Relaxed structures: amorphous Ge25Si11Se64

A learned potential made each cell by melting and quenching, and DFT then relaxed it at 0 K.

A cell of the glass, with its volume free (25 Ge, 64 Se and 11 Si atoms), relaxed in r2SCAN+rVV10:
100
Lattice="14.65 0 0 0 14.65 0 0 0 14.65" pbc="T T T"
Ge 12.711 1.666 0.149
Se 9 7.587 0.177
Si 10.438 9.364 0.174
Ge 2.611 10.209 0.306
Se 0.795 1.813 0.603
Se 8.122 1.762 1.077
Si 6.3 3.1 1.193
Se 0.577 11.061 1.527
Se 6.011 13.183 1.523
Ge 4.216 0.075 1.748
Se 13.885 5.385 1.709
Ge 1.164 6.857 1.705
Se 2.791 5.052 1.948
Ge 0.86 3.754 2.128
Se 6.667 5.121 2.122
Se 11.945 2.69 2.254
Se 10.61 9.86 2.401
Ge 9.174 7.98 2.523
Ge 9.001 4.337 2.55
Ge 0.777 0.584 2.702
Se 4.82 2.158 2.729
Se 13.495 13.872 2.74
Se 6.961 8.555 3.247
Se 2.599 13.802 3.201
Ge 7.622 0.886 3.424
Si 12.035 0.817 3.479
Ge 1.399 10.165 3.492
Se 10.097 14.145 3.545
Se 3.806 10.27 3.677
Se 0.668 7.924 3.801
Se 10.024 6.28 3.86
Se 0.759 2.458 4.139
Se 8.577 2.813 4.678
Se 4.041 6.626 4.835
Se 0.447 11.621 5.183
Ge 7.49 8.201 5.506
Ge 3.981 8.859 5.573
Se 7.869 12.149 5.567
Se 12.359 1.261 5.715
Se 9.788 8.816 5.796
Ge 10.675 14.269 5.89
Se 5.891 0.504 6.276
Se 7.391 5.925 6.352
Se 11.614 12.174 6.453
Se 4.559 3.544 6.607
Si 5.131 5.777 6.637
Se 1.277 4.559 6.749
Se 3.648 12.492 6.744
Ge 9.564 10.975 6.777
Ge 7.493 2.433 6.906
Se 5.912 9.322 6.909
Si 1.768 11.161 6.955
Se 12.447 5.876 7.051
Se 2.174 8.939 7.118
Si 7.379 13.737 7.108
Se 9.251 0.329 7.711
Se 1.685 0.655 7.727
Se 12.862 9.44 7.736
Si 3.067 4.41 8.172
Si 14.206 4.963 8.179
Se 4.204 6.317 8.672
Si 12.821 7.393 8.716
Ge 9.035 6.835 8.773
Se 0.567 11.633 8.866
Ge 4.644 12.141 8.852
Se 9.772 4.424 9.003
Se 13.358 3.051 9.064
Se 9.192 10.714 9.127
Se 6.864 12.846 9.147
Ge 0.772 2.014 9.472
Ge 1.426 13.728 9.465
Ge 11.398 9.934 9.572
Se 0.068 6.596 9.69
Se 4.13 10.12 9.947
Se 6.387 2.781 10.25
Se 2.526 3.487 10.181
Se 11.29 7.675 10.418
Ge 8.11 4.417 10.644
Se 3.634 13.596 10.57
Se 7.47 6.653 10.695
Se 12.537 11.555 10.813
Se 0.213 0.323 11.064
Ge 11.034 2.347 11.599
Si 3.625 11.471 11.738
Se 10.691 0.046 12.194
Ge 6.815 2.212 12.515
Se 7.033 14.486 12.57
Se 1.696 11.048 12.704
Se 8.843 3.512 12.808
Se 5.543 11.454 12.964
Ge 12.053 11.13 13.068
Se 12.584 3.379 13.2
Se 9.723 11.174 13.584
Se 5.208 3.318 13.832
Se 12.472 8.938 13.859
Se 13.343 12.824 14.001
Si 5.495 13.533 13.962
Se 3.508 14.633 14.116
Se 1.645 7.936 14.369
Ge 11.301 14.182 14.482

A cell of the glass, with its volume free (25 Ge, 64 Se and 11 Si atoms), relaxed in r2SCAN+rVV10:
100
Lattice="14.5354 0 0 0 14.5354 0 0 0 14.5354" pbc="T T T"
Si 4.483 10.745 0.028
Ge 7.165 12.039 0.034
Ge 1.833 3.779 0.121
Se 1.208 7.846 0.11
Ge 1.732 1.359 0.166
Se 11.239 13.954 0.207
Se 9.032 6.605 0.517
Se 2.435 11.636 0.633
Se 4.079 4.218 0.723
Se 7.537 14.272 0.714
Ge 13.396 13.826 1.399
Se 0.245 4.901 1.529
Ge 1.41 9.745 1.628
Se 6.033 10.71 1.678
Se 9.076 3.271 1.844
Ge 9.578 13.75 1.779
Se 2.544 0.998 2.366
Se 13.738 10.101 2.441
Se 12.775 1.548 2.68
Ge 3.831 3.047 2.763
Ge 9.199 5.588 2.786
Se 9.491 11.634 2.862
Ge 13.916 3.602 3.329
Se 5.757 1.907 3.385
Se 6.535 5.655 3.502
Se 11.939 4.931 3.723
Se 2.456 9.447 3.742
Se 9.612 0.386 4.005
Se 2.914 4.821 4.095
Se 0.971 13.408 4.347
Si 0.244 9.358 4.35
Ge 13.903 0.647 4.596
Se 10.897 8.263 4.558
Se 7.444 9.075 4.621
Se 6.428 12.891 4.578
Si 8.694 12.882 4.596
Ge 6.955 3.481 4.74
Se 0.146 7.127 4.806
Si 12.469 6.696 5.111
Se 0.422 2.653 5.301
Si 6.77 7.005 5.377
Se 12.359 13.808 5.76
Ge 8.645 1.883 5.955
Si 14.268 12.601 6.094
Se 13.995 10.336 6.238
Ge 3.885 5.054 6.28
Se 3.561 13.301 6.3
Se 4.743 7.307 6.375
Se 10.63 3.122 6.504
Se 9.47 12.065 6.538
Se 8.412 5.918 6.565
Si 10.1 7.472 6.582
Ge 8.011 10.172 6.691
Se 5.638 3.586 6.787
Ge 5.811 12.887 6.873
Se 11.976 6.412 7.328
Se 2.194 4.909 7.901
Se 6.074 10.759 7.91
Se 6.783 0.198 8.037
Ge 2.43 2.389 7.981
Se 9.448 8.995 8.138
Se 0.321 13.352 8.185
Ge 2.557 12.556 8.285
Se 2.627 10.168 8.36
Se 10.763 0.257 8.666
Ge 10.501 2.623 8.85
Se 8.238 3.203 9.438
Se 13.376 9.592 9.664
Ge 5.258 0.527 9.837
Se 4.303 2.775 9.791
Se 0.862 1.818 9.869
Se 12.196 3.709 10.029
Ge 1.169 9.634 10.155
Se 3.704 13.282 10.25
Se 8.32 12.312 10.554
Ge 10.048 13.977 10.753
Se 2.039 7.544 10.945
Se 10.214 8.803 11.29
Ge 2.465 2.431 11.43
Ge 10.859 5.246 11.524
Si 8.116 2.331 11.557
Si 12.464 8.836 11.633
Se 11.732 12.519 11.63
Se 6.536 0.666 11.832
Ge 9.839 11.1 11.897
Se 13.077 6.677 12.091
Se 1.632 10.884 12.132
Se 10 1.281 12.271
Se 1.628 4.472 12.405
Si 2.327 8.813 12.798
Se 3.388 0.961 13.041
Se 7.548 4.054 12.951
Se 5.346 12.208 13.053
Se 11.324 3.956 13.604
Se 12.803 9.918 13.581
Se 4.419 8.646 13.685
Se 14.418 0.176 13.898
Se 8.965 10.595 14.054
Si 9.291 4.43 14.451
Ge 12.95 7.61 14.509

A cell of the glass, with its volume free (25 Ge, 64 Se and 11 Si atoms), relaxed in r2SCAN+rVV10:
100
Lattice="14.4138 0 0 0 14.4138 0 0 0 14.4138" pbc="T T T"
Se 4.977 7.815 0.104
Se 11.171 11.519 0.339
Se 0.64 4.634 0.36
Se 4.477 13.807 0.435
Se 0.883 0.857 0.5
Se 6.966 10.656 0.776
Se 10.528 2.93 1.004
Se 7.552 4.877 1.008
Se 9.824 8.065 1.299
Ge 2.634 8.348 1.295
Se 8.246 13.987 1.25
Ge 2.427 13.851 1.632
Se 3.639 3.302 1.703
Se 1.003 11.94 1.73
Ge 6.245 12.739 1.683
Si 5.693 9.089 1.896
Se 12.697 5.862 2.196
Ge 10.894 10.025 2.176
Si 1.887 4.697 2.301
Ge 9.31 4.275 2.565
Se 13.121 9.49 2.93
Se 3.893 9.952 2.877
Ge 10.534 6.478 2.953
Se 2.609 6.654 3.092
Se 6.908 7.763 3.329
Ge 8.654 13.174 3.435
Se 6.268 1.955 3.59
Si 1.059 12.5 3.949
Se 0.707 3.617 3.979
Se 9.753 11.105 3.994
Se 6.343 12.682 4.042
Se 2.565 14.234 3.966
Ge 8.526 2.488 4.162
Si 13.388 5.087 4.225
Se 9.822 0.493 4.604
Se 13.348 12.969 4.698
Si 12.631 8.46 4.907
Se 11.63 3.898 5.046
Se 10.495 7.678 5.018
Se 1.647 10.853 5.423
Se 14.139 6.854 5.508
Ge 6.047 8.147 5.512
Si 6.011 2.488 5.779
Se 4.138 3.788 5.772
Se 3.876 7.622 6.144
Se 8.01 3.5 6.268
Si 14.069 11.525 6.31
Se 6.656 10.256 6.565
Se 13.68 1.137 6.733
Se 7.61 6.777 6.758
Se 12.644 9.827 6.754
Se 5.683 0.635 7.095
Ge 11.446 3.551 7.545
Ge 7.834 8.754 7.996
Ge 3.686 3.892 8.091
Se 13.795 4.523 8.079
Se 0.002 12.373 8.435
Se 10.818 13.491 8.4
Se 10.563 5.774 8.523
Ge 4.56 7.014 8.463
Si 12.997 14.154 8.451
Se 2.514 1.74 8.62
Ge 0.09 2.306 8.627
Se 9.937 9.675 8.565
Se 3.487 12.5 8.587
Se 2.418 5.688 8.731
Ge 6.248 1.696 9.144
Ge 5.21 10.765 9.244
Se 5.724 3.989 9.306
Se 3.282 9.013 9.277
Se 8.567 1.381 9.352
Ge 12.519 6.006 9.703
Se 13.59 8.117 9.785
Se 13.356 1.121 10.291
Se 7.003 8.422 10.25
Ge 8.891 9.802 10.678
Ge 2.901 12.179 10.805
Ge 10.489 12.953 10.751
Se 5.337 0.421 10.902
Ge 3.165 1.317 11.034
Se 8.327 12.085 11.125
Se 12.258 11.444 11.245
Se 1.192 10.699 11.548
Ge 8.942 1.852 11.626
Ge 2.819 8.913 11.681
Se 4.989 11.488 11.83
Si 13.984 7.4 11.919
Se 1.878 14.014 11.903
Se 9.533 4.113 12.038
Se 12.788 5.433 11.981
Se 2.791 3.342 12.155
Se 10.732 0.371 12.251
Se 1.729 6.892 12.355
Se 9.953 8.648 12.431
Si 11.609 10.109 13.006
Se 7.297 1.805 13.337
Se 13.459 8.889 13.603
Ge 3.87 10.049 13.63
Si 8.732 3.459 14.098
Ge 2.097 2.811 14.399

A cell of the glass, with its volume free (25 Ge, 64 Se and 11 Si atoms), relaxed in r2SCAN+rVV10:
100
Lattice="14.4377 0 0 0 14.4377 0 0 0 14.4377" pbc="T T T"
Se 10.68 7.55 0.156
Si 6.493 11.165 0.204
Se 6.288 3.141 0.348
Se 8.68 11.816 0.255
Ge 8.203 14.158 0.44
Se 14.434 6.99 0.471
Se 3.309 5.849 0.614
Se 2.58 9.927 0.64
Ge 2.156 1.967 1.25
Ge 7.323 5.068 1.217
Se 6.348 9.064 1.218
Se 0.224 3.311 1.385
Se 1.543 14.031 1.418
Se 5.32 12.429 1.76
Se 9.421 4.253 1.95
Se 12.047 12.92 2.087
Ge 10.606 6.277 2.207
Se 8.103 0.696 2.559
Ge 3.982 4.876 2.698
Se 12.794 5.63 2.736
Se 13.136 9.236 2.77
Se 3.799 2.457 2.897
Ge 5.395 10.414 2.98
Ge 13.954 13.981 3.012
Se 6.135 5.791 3.145
Ge 11.216 1.974 3.623
Si 12.709 11.284 3.631
Se 9.539 7.694 3.745
Se 3.389 9.526 3.812
Se 13.796 1.617 3.94
Ge 9.065 13.256 3.887
Se 2.458 5.865 4.244
Ge 11.618 8.593 4.516
Se 0.185 12.266 4.461
Se 6.71 10.194 4.958
Se 4.577 13.252 5.092
Se 10.333 0.377 5.242
Ge 13.429 5.304 5.192
Se 11.157 10.824 5.223
Se 11.406 3.699 5.538
Si 4.713 9.263 5.657
Ge 6.98 13.475 5.797
Ge 3.812 1.814 6.122
Se 1.497 2.722 6.095
Si 3.712 5.709 6.182
Se 5.433 7.211 6.231
Se 5.13 3.96 6.261
Se 12.532 7.345 6.254
Se 7.122 1.241 7.021
Ge 4.126 12.371 7.218
Se 8.625 4.751 7.379
Se 13.456 0.656 7.479
Se 3.636 10.072 7.485
Ge 12.293 2.724 7.56
Se 8.839 8.633 7.568
Se 10.322 12.811 7.835
Se 2.412 6.021 8.026
Ge 1.282 3.88 8.082
Se 6.458 12.289 8.064
Se 2.438 13.395 8.436
Se 13.474 4.609 8.456
Ge 3.442 1.198 8.579
Si 8.511 6.601 8.625
Ge 6.597 4.116 8.664
Si 11.673 14.429 8.742
Se 12.307 9.774 8.791
Ge 6.77 0.083 9.022
Se 10.603 1.993 9.058
Si 10.273 8.862 9.34
Si 11.148 11.574 9.583
Se 6.538 6.443 9.689
Se 1.851 2.434 9.882
Se 10.266 6.736 10.124
Se 5.034 0.843 10.372
Se 8.625 14.137 10.465
Se 12.382 13.221 10.575
Se 9.569 10.484 10.817
Se 8.167 3.224 11.333
Se 4.667 4.709 11.503
Se 1.992 9.179 11.626
Se 12.971 7.622 11.733
Se 1.192 4.995 11.958
Si 8.153 1.082 12.202
Se 2.658 12.839 12.475
Se 13.787 1.124 12.645
Se 5.565 10.868 12.627
Ge 0.672 7.411 12.673
Ge 6.642 4.335 12.771
Ge 3.179 4.334 13.239
Si 1.712 10.854 13.254
Se 6.387 0.182 13.363
Se 11.989 4.315 13.412
Se 3.076 1.985 13.512
Ge 14.162 3.39 13.505
Ge 0.697 13.732 13.503
Se 9.899 0.852 13.638
Se 7.454 6.372 13.642
Si 12.491 6.559 13.713
Ge 4.413 8.838 13.653
Se 14.015 11.631 13.696

A cell of the glass, with its volume free (25 Ge, 64 Se and 11 Si atoms), relaxed in r2SCAN+rVV10:
100
Lattice="14.7591 0 0 0 14.7591 0 0 0 14.7591" pbc="T T T"
Se 8.102 5.342 0.097
Si 3.234 14 0.656
Se 1.301 4.004 0.797
Se 5.37 3.107 1.059
Se 12.784 2.796 1.152
Se 9.378 8.151 1.643
Se 12.5 11.381 1.598
Ge 7.471 3.839 1.722
Se 9.205 2.188 1.9
Se 1.863 0.453 2.001
Se 4.815 13.208 2.093
Si 14.476 3.71 2.423
Ge 11.584 7.896 2.719
Se 7.616 11.303 2.764
Se 5.665 7.787 2.912
Se 13.958 5.797 3.107
Se 12.552 14.62 3.066
Ge 7.738 8.935 3.177
Se 3.811 4.822 3.329
Ge 3.537 14.57 3.537
Ge 11.496 10.279 3.55
Se 7.54 4.522 4.031
Si 5.712 5.866 4.164
Se 8.687 14.703 4.191
Se 0.347 2.489 4.287
Se 4.942 1.518 4.415
Se 11.417 3.05 4.406
Ge 9.327 11.112 4.427
Si 13.07 1.484 4.576
Se 2.255 6.018 4.697
Se 10.677 6.703 4.691
Ge 12.428 5.158 4.822
Ge 12.036 13.423 5.073
Se 13.025 11.267 5.167
Se 2.173 13.514 5.163
Ge 6.641 0.165 5.373
Se 8.439 9.12 5.444
Si 9.694 13.176 5.597
Se 5.975 12.657 5.785
Se 13.022 0.312 6.549
Se 5.581 6.103 6.468
Ge 3.308 5.408 6.684
Ge 3.861 13.089 6.705
Se 13.299 5.225 7.051
Ge 9.724 1.282 7.161
Se 3.168 3.072 7.217
Se 9.331 5.065 7.173
Se 11.579 8.584 7.207
Se 7.071 1.514 7.304
Ge 11.262 6.263 7.762
Se 9.611 13.558 7.816
Se 3.111 11.273 8.068
Se 4.021 0.068 8.428
Se 2.036 6.218 8.538
Se 7.642 8.082 8.843
Se 13.445 11.608 8.886
Ge 1.892 3.893 9.022
Ge 6.646 14.42 9.014
Ge 12.305 9.564 9.236
Se 14.518 2.805 9.312
Se 10.256 2.248 9.521
Ge 8.873 4.463 9.55
Ge 3.355 12.927 9.721
Se 10.916 6.091 10.212
Se 14.053 8.254 10.347
Ge 9.358 7.992 10.491
Se 5.283 5.553 10.573
Ge 0.197 10.863 10.621
Se 6.587 1.474 10.707
Si 6.361 7.564 10.665
Se 10.56 10.009 10.75
Se 1.491 13.696 10.972
Se 4.564 8.891 11.144
Se 9.576 13.671 11.144
Ge 8.863 1.201 11.209
Se 2.587 3.422 11.273
Si 0.333 2.947 11.507
Se 4.829 12.45 11.462
Si 4.055 6.841 12.088
Se 1.8 6.321 12.199
Se 7.967 7.604 12.344
Se 13.736 4.483 12.561
Si 3.107 13.42 12.633
Ge 13.868 8.756 12.736
Se 0.058 1.265 13.036
Se 9.199 2.724 13.006
Se 13.61 11.13 12.972
Se 1.28 8.263 13.526
Ge 9.437 13.275 13.49
Se 3.912 0.517 13.636
Ge 6.031 4.467 13.7
Se 9.376 10.951 13.911
Se 11.975 8.063 13.986
Se 4.908 6.728 14.137
Si 14.343 3.131 14.305
Se 2.278 12.21 14.343
Se 7.507 14.356 14.338
Ge 11.634 10.415 14.418
Se 11.04 14.584 14.62
Si 9.158 1.159 14.675

A cell of the glass, with its volume free (25 Ge, 64 Se and 11 Si atoms), relaxed in r2SCAN+rVV10:
100
Lattice="14.4128 0 0 0 14.4128 0 0 0 14.4128" pbc="T T T"
Se 9.085 9.596 0.024
Ge 2.289 4.286 0.121
Ge 6.738 5.717 0.099
Se 13.357 1.401 0.217
Si 13.284 9.065 0.324
Se 7.994 3.722 0.795
Ge 10.171 7.643 0.761
Se 5.627 9.816 0.773
Si 14.302 12.307 1.048
Se 12.023 12.676 1.101
Se 4.096 13.389 1.196
Se 12.665 4.617 1.526
Ge 3.57 7.542 1.494
Se 0.497 10.155 1.527
Se 4.874 5.413 1.741
Ge 7.651 9.136 1.829
Se 11.979 8.378 2.077
Se 8.336 6.848 2.163
Se 1.778 3.024 2.269
Ge 5.057 11.545 2.305
Se 10.488 1.766 2.364
Se 1.206 6.837 2.475
Se 9.109 12.918 2.706
Se 0.448 13.703 2.79
Se 6.634 1.358 2.915
Ge 0.148 4.674 3.223
Ge 2.758 13.287 3.181
Si 8.746 0.617 3.321
Ge 3.97 3.611 3.422
Ge 7.107 11.994 3.633
Se 4.291 8.13 3.841
Se 3.358 11.077 3.9
Se 7.928 9.817 4.069
Ge 10.312 2.966 4.379
Si 2.399 6.993 4.424
Se 8.367 4.326 4.573
Se 3.264 0.659 4.747
Se 12.321 10.936 4.767
Ge 5.627 0.581 4.936
Se 2.917 4.966 5.306
Se 13.035 0.343 5.455
Se 12.171 3.869 5.472
Se 9.362 1.038 5.654
Se 6.654 12.988 5.74
Se 10.698 7.55 5.949
Se 1.065 8.071 5.892
Ge 13.473 12.498 6.125
Si 7.983 2.876 6.293
Se 1.342 11.877 6.274
Ge 11.384 9.747 6.581
Se 5.87 2.216 6.714
Se 7.039 8.125 7.153
Ge 2.822 7.451 7.471
Se 9.565 10.925 7.583
Si 13.234 0.485 7.735
Ge 11.227 3.715 7.689
Se 4.242 13.433 8.017
Si 11.503 7.306 8.095
Se 1.01 0.959 8.199
Se 8.859 3.796 8.188
Ge 1.885 13.162 8.233
Se 12.939 9.083 8.261
Se 3.982 9.919 8.378
Se 12.715 12.761 8.374
Si 8.566 9.117 8.563
Se 12.571 5.386 8.707
Se 11.73 1.737 8.903
Si 5.79 8.655 8.971
Se 1.279 7.33 9.361
Se 9.843 7.562 9.639
Se 7.477 14.103 9.694
Se 5.204 6.624 9.803
Se 4.125 1.816 10.082
Se 1.2 11.789 10.07
Se 7.216 9.916 10.223
Ge 5.119 14.074 10.161
Ge 3.299 10.775 10.562
Ge 3.103 7.052 10.799
Se 2.624 4.792 11.473
Se 0.839 1.452 11.59
Se 12.29 13.733 11.665
Se 6.605 4.22 11.778
Se 4.702 12.335 11.755
Ge 8.372 14.308 11.918
Ge 4.419 3.24 11.981
Se 13.141 4.287 12.136
Se 3.185 9.033 12.222
Se 9.764 1.791 12.259
Se 9.132 12.178 12.687
Se 12.319 9.961 12.843
Si 14.051 0.123 12.915
Ge 7.719 2.624 13.175
Ge 11.473 12.178 13.234
Se 6.551 0.537 13.325
Ge 0.331 2.986 13.42
Se 10.593 6.251 13.354
Se 0.915 12.715 13.509
Se 14.269 7.314 13.634
Si 12.73 5.606 13.901
Se 3.83 2.353 14.048
